Relaxed structures: Pmmn CuTe(001) on Im-3m W(100)

4 cells of CuTe(001) on 5 of W(100), with [100] along [001]; the film is strained by −0.9% and −1.1% in the plane and +0.9% along its normal. The learned potential PET-MAD placed the film on the substrate, for up to three pairs of terminations. DFT then relaxed up to 6 Å on each side of the interface, with the rest of the substrate held and the rest of the film rigid, and the same atoms of each slab alone.

The interface (16 Cu, 16 Te and 40 W atoms), relaxed in r2SCAN+rVV10:
72
Lattice="3.1589 0 0 0 15.7942 0 0 0 38.4" pbc="T T F"
W 1.586 1.579 7.249
W 1.586 4.738 7.249
W 1.586 7.897 7.249
W 1.586 11.056 7.249
W 1.586 14.214 7.249
W 0.002 0.001 8.644
W 0.002 3.159 8.644
W 0.002 6.318 8.644
W 0.002 9.477 8.644
W 0.002 12.636 8.644
W 1.58 1.579 10.294
W 1.58 4.738 10.294
W 1.58 7.897 10.294
W 1.58 11.056 10.294
W 1.58 14.215 10.294
W 0 0 11.838
W 0 3.159 11.838
W 0 6.318 11.838
W 0 9.477 11.838
W 0 12.635 11.838
W 1.58 1.575 13.45
W 1.58 4.737 13.432
W 1.579 7.897 13.43
W 1.58 11.058 13.434
W 1.58 14.22 13.45
W 0.002 0 15.004
W 0.002 3.155 14.983
W 0 6.312 14.971
W 0 9.482 14.971
W 0.002 12.64 14.985
W 1.583 1.591 16.638
W 1.58 4.76 16.576
W 1.579 7.895 16.556
W 1.58 11.036 16.579
W 1.583 14.205 16.641
W 0.005 0.004 18.121
W 0.005 3.247 18.067
W 3.155 6.374 18.088
W 3.157 9.415 18.078
W 0.005 12.554 18.073
Te 1.577 7.917 19.923
Te 1.592 3.942 20.247
Te 1.591 11.914 20.268
Te 1.587 0.029 20.39
Cu 1.6 5.953 21.91
Cu 1.6 9.898 21.91
Cu 1.597 2.001 22.054
Cu 1.597 13.854 22.06
Cu 0.022 7.927 22.326
Cu 0.02 3.938 22.588
Cu 0.02 11.916 22.61
Cu 0.018 0.029 22.746
Te 0.019 6.008 24.059
Te 0.018 9.84 24.064
Te 0.018 2.036 24.265
Te 0.017 13.824 24.274
Te 1.593 0.033 27.383
Te 1.593 3.981 27.383
Te 1.593 7.93 27.383
Te 1.593 11.878 27.383
Cu 1.606 2.007 29.047
Cu 1.606 5.956 29.047
Cu 1.606 9.904 29.047
Cu 1.606 13.853 29.047
Cu 0.02 0.025 29.585
Cu 0.02 3.974 29.585
Cu 0.02 7.922 29.585
Cu 0.02 11.871 29.585
Te 0.015 2 31.257
Te 0.015 5.948 31.257
Te 0.015 9.897 31.257
Te 0.015 13.845 31.257

The strained slab of Pmmn CuTe(001) alone (16 Cu and 16 Te atoms), relaxed in r2SCAN+rVV10:
32
Lattice="3.1589 0 0 0 15.7942 0 0 0 24" pbc="T T F"
Te 1.609 0.033 6.512
Te 1.609 3.98 6.512
Te 1.609 7.929 6.51
Te 1.609 11.878 6.51
Cu 1.609 2.006 8.184
Cu 1.608 5.955 8.183
Cu 1.61 9.903 8.182
Cu 1.61 13.852 8.183
Cu 0.03 0.033 8.726
Cu 0.029 3.981 8.726
Cu 0.03 7.929 8.723
Cu 0.032 11.878 8.723
Te 0.029 2.007 10.391
Te 0.029 5.956 10.39
Te 0.029 9.904 10.388
Te 0.029 13.851 10.389
Te 1.607 0.039 13.541
Te 1.607 3.988 13.541
Te 1.607 7.936 13.541
Te 1.607 11.885 13.541
Cu 1.619 2.014 15.205
Cu 1.619 5.962 15.205
Cu 1.619 9.911 15.205
Cu 1.619 13.859 15.205
Cu 0.034 0.032 15.742
Cu 0.034 3.98 15.742
Cu 0.034 7.929 15.742
Cu 0.034 11.877 15.742
Te 0.029 2.006 17.414
Te 0.029 5.955 17.414
Te 0.029 9.903 17.414
Te 0.029 13.852 17.414
